Relaxed structures from a DFT study of Si at the coincidence interface of Mo(110) with N-terminated wurtzite AlN(000-1)

They can include metastable forms and reference structures, such as a clean host or a free molecule. Learned potentials proposed many of the starting structures, and made any amorphous part.

A slab (Al40Mo72N40Si, net moment 2.4 μB), relaxed in r2SCAN with the first 32 atoms held:
153
Lattice="-2.7286 7.7175 0 -10.9142 0 0 0 0 34.56" pbc="T T F"
N -8.164 2.907 13.831
N -2.707 2.907 13.831
N -10.884 4.419 13.782
N -5.427 4.419 13.782
N -8.126 5.993 13.817
N -2.669 5.993 13.817
N -10.852 7.528 13.809
N -5.396 7.528 13.809
N -10.875 1.337 13.861
N -5.418 1.337 13.861
Al -9.093 4.477 14.441
Al -3.636 4.477 14.441
Al -11.752 5.965 14.443
Al -6.295 5.965 14.443
Al -9.059 1.349 14.467
Al -3.602 1.349 14.467
Al -11.819 2.879 14.457
Al -6.362 2.879 14.457
Al -9.062 7.506 14.5
Al -3.604 7.506 14.5
Mo -10.664 1.088 16.959
Mo -5.207 1.088 16.959
Mo -9.786 6.134 17.048
Mo -4.329 6.134 17.048
Mo -7.94 1.014 17.072
Mo -2.483 1.014 17.072
Mo -8.805 3.602 17.067
Mo -3.348 3.602 17.067
Mo -11.526 3.683 17.09
Mo -6.069 3.683 17.09
Mo -12.526 6.201 17.091
Mo -7.07 6.201 17.091
Si -12.714 7.545 5.787
N -9.187 1.206 6.354
N -11.914 6.172 6.364
N -3.404 7.548 6.363
N -6.385 2.834 6.549
N -11.85 2.996 6.488
N -9.106 4.432 6.502
N -3.671 4.406 6.514
N -9.021 7.502 6.497
N -3.563 1.329 6.583
N -6.302 5.959 6.582
Al -8.183 2.913 6.844
Al -10.888 4.477 6.836
Al -5.434 1.31 6.92
Al -2.69 2.954 6.923
Al -5.418 4.338 6.938
Al -8.181 5.957 6.9
Al -5.325 7.506 6.884
Al -10.979 1.59 7.082
Al -2.791 5.799 7.099
Al -10.677 7.547 7.076
N -8.184 2.845 8.828
N -10.905 4.501 8.844
N -5.361 7.519 8.818
N -5.383 1.345 8.892
N -10.876 1.373 8.925
N -2.697 2.885 8.91
N -5.442 4.427 8.906
N -8.111 5.973 8.88
N -2.689 5.989 8.941
N -10.873 7.538 8.927
Al -9.074 4.435 9.336
Al -3.596 1.346 9.422
Al -11.816 2.949 9.42
Al -6.364 2.869 9.377
Al -3.641 4.41 9.431
Al -6.329 5.976 9.413
Al -9.022 7.516 9.413
Al -9.071 1.357 9.476
Al -11.791 5.996 9.475
Al -3.597 7.54 9.473
N -6.362 2.876 11.336
N -9.073 4.438 11.308
N -6.332 5.995 11.336
N -9.065 7.524 11.339
N -3.612 1.342 11.355
N -9.082 1.353 11.378
N -11.805 2.898 11.352
N -3.621 4.442 11.353
N -11.8 5.992 11.368
N -3.613 7.534 11.362
Al -5.423 1.343 11.898
Al -10.885 1.358 11.923
Al -8.16 2.909 11.9
Al -2.702 2.899 11.899
Al -10.873 4.437 11.882
Al -5.437 4.426 11.87
Al -8.144 5.98 11.878
Al -2.693 5.983 11.908
Al -10.861 7.531 11.907
Al -5.417 7.526 11.914
Mo -9.752 2.329 19.231
Mo -7.005 2.326 19.226
Mo -4.295 2.329 19.232
Mo -1.548 2.326 19.227
Mo -7.94 4.907 19.247
Mo -2.483 4.907 19.247
Mo -11.582 7.488 19.215
Mo -8.84 7.492 19.232
Mo -6.125 7.488 19.215
Mo -3.383 7.492 19.232
Mo -10.651 4.918 19.255
Mo -5.194 4.918 19.254
Mo -10.658 1.049 21.461
Mo -5.201 1.049 21.461
Mo -7.931 1.052 21.461
Mo -2.473 1.052 21.461
Mo -11.569 3.624 21.467
Mo -8.837 3.618 21.464
Mo -6.112 3.624 21.467
Mo -3.38 3.618 21.464
Mo -12.481 6.197 21.468
Mo -9.754 6.201 21.463
Mo -7.024 6.197 21.467
Mo -4.297 6.201 21.463
Mo -9.749 2.339 23.698
Mo -7.021 2.336 23.695
Mo -4.291 2.339 23.698
Mo -1.564 2.336 23.695
Mo -10.659 4.907 23.699
Mo -7.932 4.913 23.697
Mo -5.202 4.907 23.699
Mo -2.475 4.913 23.697
Mo -11.569 7.483 23.696
Mo -8.842 7.483 23.697
Mo -6.112 7.483 23.697
Mo -3.385 7.483 23.697
Mo -10.66 1.052 25.938
Mo -7.931 1.051 25.94
Mo -5.203 1.052 25.938
Mo -2.474 1.051 25.94
Mo -11.57 3.625 25.938
Mo -8.84 3.622 25.939
Mo -6.112 3.625 25.938
Mo -3.383 3.622 25.939
Mo -12.48 6.196 25.938
Mo -9.75 6.197 25.939
Mo -7.022 6.196 25.938
Mo -4.293 6.197 25.939
Mo -9.751 2.34 28.064
Mo -7.021 2.338 28.063
Mo -4.294 2.34 28.064
Mo -1.564 2.338 28.063
Mo -10.659 4.909 28.063
Mo -7.931 4.911 28.064
Mo -5.202 4.909 28.063
Mo -2.474 4.911 28.064
Mo -11.57 7.483 28.063
Mo -8.84 7.481 28.063
Mo -6.113 7.483 28.063
Mo -3.383 7.481 28.063
